Relaxed structures: Pm-3m Sr3BiN(110) on Fm-3m KCl(100)

3 cells of Sr3BiN(110) on 6 of KCl(100), with [1-11] along [011]; the film is strained by +3.8% and −2.2% in the plane and −0.2% along its normal. The learned potential PET-MAD placed the film on the substrate, for up to three pairs of terminations. DFT then relaxed up to 6 Å on each side of the interface, with the rest of the substrate held and the rest of the film rigid, and the same atoms of each slab alone.

The interface (18 Bi, 36 Cl, 36 K, 18 N and 54 Sr atoms), relaxed in r2SCAN+rVV10:
162
Lattice="8.8252 0 0 0 13.2377 0 0 0 53.76" pbc="T T F"
Cl 4.41 0.002 7.272
Cl 8.823 0.002 7.272
K 2.205 2.208 7.298
K 6.618 2.208 7.298
Cl 4.41 4.414 7.272
Cl 8.823 4.414 7.272
K 2.205 6.621 7.298
K 6.618 6.621 7.298
Cl 4.41 8.827 7.272
Cl 8.823 8.827 7.272
K 2.205 11.033 7.298
K 6.618 11.033 7.298
K 0.007 0.005 10.39
K 4.42 0.005 10.39
Cl 2.209 2.209 10.39
Cl 6.621 2.209 10.39
K 0.007 4.418 10.39
K 4.42 4.418 10.39
Cl 2.209 6.622 10.39
Cl 6.621 6.622 10.39
K 0.007 8.83 10.39
K 4.42 8.83 10.39
Cl 2.209 11.035 10.39
Cl 6.621 11.035 10.39
Cl 0 0 13.514
Cl 4.413 0 13.514
K 2.206 2.206 13.514
K 6.619 2.206 13.514
Cl 0 4.413 13.514
Cl 4.413 4.413 13.514
K 2.206 6.619 13.514
K 6.619 6.619 13.514
Cl 0 8.825 13.514
Cl 4.413 8.825 13.514
K 2.206 11.031 13.514
K 6.619 11.031 13.514
K 0 0 16.634
K 4.413 0 16.634
Cl 2.206 2.206 16.634
Cl 6.619 2.206 16.634
K 0 4.413 16.634
K 4.413 4.413 16.634
Cl 2.206 6.619 16.634
Cl 6.619 6.619 16.634
K 0 8.825 16.634
K 4.413 8.825 16.634
Cl 2.206 11.031 16.634
Cl 6.619 11.031 16.634
Cl 0.007 4.469 19.65
Cl 4.386 0.013 19.671
K 2.209 2.268 19.717
K 6.627 2.256 19.706
K 2.241 6.665 19.66
K 6.632 11.075 19.704
Cl 4.419 4.448 19.751
Cl 4.453 8.854 19.789
Cl 0.029 0 19.872
K 6.612 6.606 19.852
Cl 8.79 8.859 19.923
K 2.203 11.005 19.855
K 4.324 0.345 22.611
K 0.261 4.559 22.613
Cl 2.21 6.872 22.66
Cl 2.129 2.268 22.784
Cl 6.657 2.396 22.77
Cl 6.372 11.242 22.764
K 4.628 8.695 22.904
K 0.041 13.211 23.157
Cl 6.861 6.524 23.295
K 8.577 9.106 23.316
Cl 2.394 10.985 23.389
K 4.42 4.51 24.007
Sr 7.735 2.825 25.422
Sr 4.843 11.604 25.398
Sr 1.985 7.235 25.485
Sr 7.354 6.494 26.494
Sr 1.557 10.87 26.604
N 6.123 3.961 26.718
N 0.31 8.425 26.666
Bi 1.588 4.224 26.831
N 3.316 12.799 26.813
Bi 7.501 13.022 26.837
Sr 4.475 1.895 26.878
Bi 4.572 8.619 26.874
Sr 1.526 0.904 28.386
Sr 4.501 5.337 28.385
Sr 7.464 9.762 28.376
Sr 7.433 3.183 28.764
Sr 1.483 7.518 28.764
Sr 4.447 11.879 28.801
N 0.182 1.919 30.398
Bi 4.555 1.921 30.434
Sr 1.688 4.114 30.409
N 3.116 6.328 30.4
Bi 7.482 6.338 30.419
Sr 4.632 8.506 30.413
Bi 1.595 10.738 30.419
N 6.083 10.727 30.414
Sr 7.556 12.944 30.404
Sr 1.656 0.803 32.243
Sr 7.539 3.01 32.243
Sr 4.597 5.216 32.243
Sr 1.656 7.422 32.243
Sr 7.539 9.629 32.243
Sr 4.597 11.835 32.243
Sr 4.597 1.907 34.081
Bi 1.656 4.113 34.081
N 6.068 4.113 34.081
Sr 7.539 6.319 34.081
N 0.185 8.525 34.081
Bi 4.597 8.525 34.081
Sr 1.656 10.732 34.081
N 3.127 12.938 34.081
Bi 7.539 12.938 34.081
Sr 1.656 0.803 35.919
Sr 7.539 3.01 35.919
Sr 4.597 5.216 35.919
Sr 1.656 7.422 35.919
Sr 7.539 9.629 35.919
Sr 4.597 11.835 35.919
N 0.185 1.907 37.756
Bi 4.597 1.907 37.756
Sr 1.656 4.113 37.756
N 3.127 6.319 37.756
Bi 7.539 6.319 37.756
Sr 4.597 8.525 37.756
Bi 1.656 10.732 37.756
N 6.068 10.732 37.756
Sr 7.539 12.938 37.756
Sr 1.656 0.803 39.594
Sr 7.539 3.01 39.594
Sr 4.597 5.216 39.594
Sr 1.656 7.422 39.594
Sr 7.539 9.629 39.594
Sr 4.597 11.835 39.594
Sr 4.597 1.907 41.432
Bi 1.656 4.113 41.432
N 6.068 4.113 41.432
Sr 7.539 6.319 41.432
N 0.185 8.525 41.432
Bi 4.597 8.525 41.432
Sr 1.656 10.732 41.432
N 3.127 12.938 41.432
Bi 7.539 12.938 41.432
Sr 1.548 0.892 43.086
Sr 4.49 5.305 43.086
Sr 7.431 9.717 43.086
Sr 7.435 3.126 43.477
Sr 1.551 7.538 43.477
Sr 4.493 11.951 43.477
Bi 4.509 2.051 44.991
Bi 7.45 6.463 44.991
Bi 1.567 10.876 44.991
N 0.315 1.767 45.081
Sr 1.498 4.244 45.127
N 3.257 6.18 45.081
Sr 4.44 8.656 45.127
N 6.199 10.592 45.081
Sr 7.382 13.069 45.127
Sr 1.842 0.73 46.502
Sr 4.784 5.143 46.502
Sr 7.726 9.556 46.502

The strained slab of Pm-3m Sr3BiN(110) alone (18 Bi, 18 N and 54 Sr atoms), relaxed in r2SCAN+rVV10:
90
Lattice="8.8252 0 0 0 13.2377 0 0 0 34.56" pbc="T T F"
Sr 7.758 2.944 6.701
Sr 1.878 7.355 6.7
Sr 4.817 11.768 6.7
Sr 4.46 2.056 8.113
N 6.22 4.002 8.132
Sr 7.402 6.473 8.11
N 0.338 8.414 8.13
Sr 1.517 10.883 8.11
N 3.279 12.826 8.131
Bi 1.558 4.296 8.205
Bi 4.501 8.709 8.206
Bi 7.441 13.122 8.206
Sr 1.54 0.965 9.72
Sr 4.482 5.379 9.719
Sr 7.425 9.792 9.723
Sr 7.42 3.139 10.127
Sr 1.537 7.549 10.127
Sr 4.477 11.96 10.127
N 0.204 1.928 11.758
Bi 4.548 1.953 11.775
Sr 1.695 4.135 11.772
N 3.146 6.34 11.758
Bi 7.489 6.367 11.775
Sr 4.636 8.546 11.773
Bi 1.605 10.779 11.775
N 6.088 10.752 11.758
Sr 7.576 12.961 11.772
Sr 1.67 0.823 13.594
Sr 7.554 3.029 13.594
Sr 4.612 5.236 13.594
Sr 1.67 7.442 13.594
Sr 7.554 9.648 13.594
Sr 4.612 11.855 13.594
Sr 4.612 1.926 15.431
Bi 1.67 4.133 15.431
N 6.083 4.133 15.431
Sr 7.554 6.339 15.431
N 0.2 8.545 15.431
Bi 4.612 8.545 15.431
Sr 1.67 10.751 15.431
N 3.141 12.958 15.431
Bi 7.554 12.958 15.431
Sr 1.67 0.823 17.269
Sr 7.554 3.029 17.269
Sr 4.612 5.236 17.269
Sr 1.67 7.442 17.269
Sr 7.554 9.648 17.269
Sr 4.612 11.855 17.269
N 0.2 1.926 19.107
Bi 4.612 1.926 19.107
Sr 1.67 4.133 19.107
N 3.141 6.339 19.107
Bi 7.554 6.339 19.107
Sr 4.612 8.545 19.107
Bi 1.67 10.751 19.107
N 6.083 10.751 19.107
Sr 7.554 12.958 19.107
Sr 1.67 0.823 20.944
Sr 7.554 3.029 20.944
Sr 4.612 5.236 20.944
Sr 1.67 7.442 20.944
Sr 7.554 9.648 20.944
Sr 4.612 11.855 20.944
Sr 4.612 1.926 22.782
Bi 1.67 4.133 22.782
N 6.083 4.133 22.782
Sr 7.554 6.339 22.782
N 0.2 8.545 22.782
Bi 4.612 8.545 22.782
Sr 1.67 10.751 22.782
N 3.141 12.958 22.782
Bi 7.554 12.958 22.782
Sr 1.563 0.912 24.436
Sr 4.505 5.324 24.436
Sr 7.446 9.737 24.436
Sr 7.449 3.145 24.827
Sr 1.566 7.558 24.827
Sr 4.508 11.97 24.827
Bi 4.523 2.071 26.341
Bi 7.465 6.483 26.341
Bi 1.582 10.896 26.341
N 0.33 1.787 26.432
N 3.272 6.2 26.432
N 6.213 10.612 26.432
Sr 1.513 4.263 26.477
Sr 4.455 8.676 26.477
Sr 7.396 13.088 26.477
Sr 1.857 0.75 27.853
Sr 4.798 5.163 27.853
Sr 7.74 9.575 27.853
